Relaxed point defects in SF6 (C2/m)

Each is one defect in a periodic cell, named by the atoms that it adds and removes. Nearby atoms may have rearranged, and its site needn't be the most stable one. Unless it was free, the lattice is the bulk crystal's, which may come from another functional.

P in place of one S atom (F108PS17, charge +1), loosely relaxed in r2SCAN+rVV10:
126
Lattice="-5.8035 -3.9953 -9.2276 0.9187 7.9906 -9.2404 7.6409 -3.9953 -9.2532" pbc="T T T"
F 1.568 -0.019 -24.49
F 3.367 -1.077 -23.705
F 3.287 1.153 -23.699
S 2.361 0.002 -23.129
F 1.445 -1.146 -22.568
F 1.369 1.087 -22.563
F 3.168 0.028 -21.779
F 3.476 -2.822 -21.237
F 0.618 -2.896 -20.351
F 0.588 2.893 -20.409
F 5.229 -0.054 -20.09
F 1.086 0.056 -19.829
F -1.5 1.03 -19.68
F 4.951 2.892 -19.627
F 3.158 -4.052 -19.395
F 2.781 -1.113 -18.967
F 2.869 1.12 -19.028
S 1.86 0.055 -18.457
F 0.833 -0.989 -17.879
F 0.927 1.242 -17.941
F -1.844 2.755 -17.89
F 7.509 2.892 -17.907
F 0.559 -3.956 -17.643
F 0.159 3.974 -17.451
F -1.347 -2.822 -17.391
F 5.403 -1.175 -17.329
F 5.389 1.053 -17.318
P -1.313 3.985 -17.261
F -4.112 4.005 -17.235
F 2.625 0.072 -17.083
F 4.952 4.016 -17.047
F -1.719 0.058 -16.902
F 3.03 -5.101 -16.646
S -0.598 -3.94 -16.571
F 3.114 -2.869 -16.623
F -3.669 1.107 -16.625
S 6.134 -0.06 -16.484
F 3.088 2.902 -16.521
S 3.833 -4.011 -15.821
F 0.171 -2.828 -15.756
S -2.856 0.024 -15.801
F -1.73 3.983 -15.838
S 3.976 4.005 -15.814
F 0.153 -5.058 -15.746
F 6.867 1.057 -15.644
F -1.753 -3.925 -15.494
F 4.953 -0.075 -15.441
F 0.591 0.238 -15.176
F 4.832 2.878 -15.129
F 4.836 5.12 -15.109
F 4.565 -5.183 -15.033
F 4.647 -2.95 -14.999
F -2.034 -1.032 -14.979
F -2.111 1.2 -15.03
F 0.568 3.31 -14.996
F 0.565 4.729 -15.028
F 2.694 -3.998 -14.739
F -3.98 0.019 -14.705
F 3.002 3.996 -14.578
F 2.245 -1.104 -14.498
F 2.468 1.109 -14.344
S 1.412 0.054 -13.833
F 0.349 -0.998 -13.335
F 0.565 1.216 -13.176
F 0.097 -3.981 -13.059
F 6.821 -0.04 -12.997
F -1.821 -5.1 -12.821
F -1.827 -2.872 -12.818
F 4.904 1.074 -12.76
F 4.909 -1.158 -12.729
F -1.685 2.913 -12.685
F 0.218 4.07 -12.556
F -1.742 5.133 -12.606
F 2.221 -0.114 -12.496
F 4.413 -4.01 -12.299
F -2.203 0.16 -12.311
F 4.583 3.826 -12.305
F -4.06 -1.057 -12.088
F 2.496 -5.111 -12.001
S -1.067 -3.986 -12.016
F 2.507 -2.883 -12.032
F 2.609 2.838 -11.97
F 2.748 5.067 -12.041
S 5.663 -0.028 -11.926
S -1.101 4.005 -11.699
S 3.272 -3.989 -11.209
F -0.337 -2.873 -11.165
S -3.348 0.06 -11.232
S 3.454 3.924 -11.212
F 6.428 -1.133 -11.095
F -2.255 -3.99 -10.929
F 4.51 -0.02 -10.852
F -0.458 2.87 -10.818
F -0.516 5.11 -10.741
F 6.576 -3.984 -10.61
F 0.109 -0.055 -10.566
F -2.522 -1.063 -10.476
F 4.043 -2.866 -10.415
F -2.63 1.158 -10.362
F 4.162 2.801 -10.368
F 2.127 -3.973 -10.118
F 2.327 4.045 -10.11
F -5.05 -2.867 -9.926
F 1.677 6.893 -9.95
F 1.905 -1.118 -9.79
F 1.817 1.115 -9.724
S 7.465 -3.984 -9.33
S 0.903 -0.055 -9.205
F 6.583 -2.876 -8.665
F -0.028 -1.242 -8.682
F -2.743 -2.758 -8.633
F -0.119 0.984 -8.61
F -0.324 3.949 -8.273
F 4.438 -1.06 -8.153
F 1.681 -0.075 -7.837
F -2.658 -0.06 -7.656
F 2.219 2.87 -7.356
F 2.176 -2.864 -7.261
F -0.76 2.819 -6.402
F -0.359 -0.306 -5.925
F 1.259 1.102 -5.281
F 1.533 -1.101 -5.053
S 0.448 -0.054 -4.587
F -0.642 0.981 -4.123
F -0.368 -1.216 -3.893
F 1.249 0.175 -3.248
